Relaxed structures: GaAs0.625Sb0.375/In0.4375Ga0.5625As on InP(001)

Each layer is strained to the substrate's lattice, and an alloy is one quasirandom cell.

A superlattice of the two layers (As41Ga38In10Sb7), relaxed in r2SCAN:
96
Lattice="8.3226 0 0 0 8.3226 0 0 0 34.69" pbc="T T T"
Ga 8.308 0.008 0.736
Ga 4.177 4.178 0.846
Ga 8.31 4.153 0.761
Ga 4.176 8.307 0.815
As 2.055 0.012 2.123
As 2.055 4.149 2.17
As 6.271 4.165 2.201
As 6.269 8.314 2.155
Ga 1.996 6.265 3.499
Ga 6.331 6.263 3.534
Ga 2.068 2.055 3.553
Ga 6.257 2.054 3.56
As 0.003 2.048 4.947
As 4.16 2.033 4.941
As 0.01 6.28 4.958
Sb 4.155 6.267 5.003
Ga 0.004 4.16 6.249
Ga 0.004 0.012 6.412
Ga 4.159 4.026 6.363
Ga 4.16 0.111 6.519
As 2.045 0.048 7.868
As 6.279 0.047 7.864
Sb 2.042 4.13 7.871
Sb 6.281 4.131 7.866
Ga 2.074 6.352 9.285
Ga 6.249 6.352 9.285
Ga 1.964 1.987 9.4
Ga 6.359 1.988 9.399
As 0.002 2.033 10.89
Sb 4.16 2.039 10.854
Sb 0.001 6.274 10.879
Sb 4.161 6.282 10.859
Ga 0.002 4.049 12.332
Ga 0.002 0.098 12.407
Ga 4.16 4.15 12.392
Ga 4.16 0.007 12.474
As 6.251 4.118 13.747
As 2.07 0.033 13.808
As 6.254 0.037 13.797
As 2.072 4.124 13.758
Ga 2.01 6.232 15.105
Ga 6.318 6.231 15.074
Ga 2.112 2.086 15.223
Ga 6.209 2.085 15.218
As 8.32 2.086 16.515
As 8.309 6.232 16.48
Sb 4.183 6.24 16.608
As 4.161 2.078 16.686
Ga 4.176 4.094 18.126
In 8.299 4.168 18.085
In 8.299 8.311 18.073
Ga 4.176 0.061 18.153
As 2.173 4.228 19.533
As 6.163 0.02 19.633
As 6.141 4.14 19.608
As 2.153 8.253 19.56
Ga 6.199 2.096 21.027
Ga 2.135 6.225 20.969
Ga 6.188 6.227 20.973
In 2.106 2.094 21.053
As 8.32 6.159 22.284
As 8.202 2.172 22.446
As 4.164 6.242 22.418
As 4.269 2.076 22.545
Ga 4.19 4.197 23.84
Ga 8.276 4.213 23.824
Ga 4.2 8.282 23.853
In 8.286 8.279 23.856
As 2.084 4.168 25.15
As 2.193 0 25.247
As 6.22 4.272 25.269
As 6.13 8.218 25.364
In 2.152 2.11 26.79
In 6.185 2.107 26.797
In 2.142 6.218 26.789
Ga 6.183 6.221 26.788
As 8.216 6.239 28.15
As 0.008 2.081 28.272
As 4.273 6.219 28.364
As 4.169 2.098 28.49
Ga 4.205 4.201 29.827
In 8.284 4.202 29.781
Ga 4.205 8.279 29.797
In 8.285 8.28 29.779
As 2.171 4.282 31.207
As 2.177 8.2 31.201
As 6.157 4.166 31.336
As 6.15 8.316 31.328
In 2.127 2.081 32.636
Ga 6.192 2.082 32.7
Ga 2.121 6.239 32.692
Ga 6.209 6.239 32.714
As 0.006 6.239 34.049
As 8.242 2.084 34.073
As 4.161 6.236 34.128
As 4.239 2.087 34.193
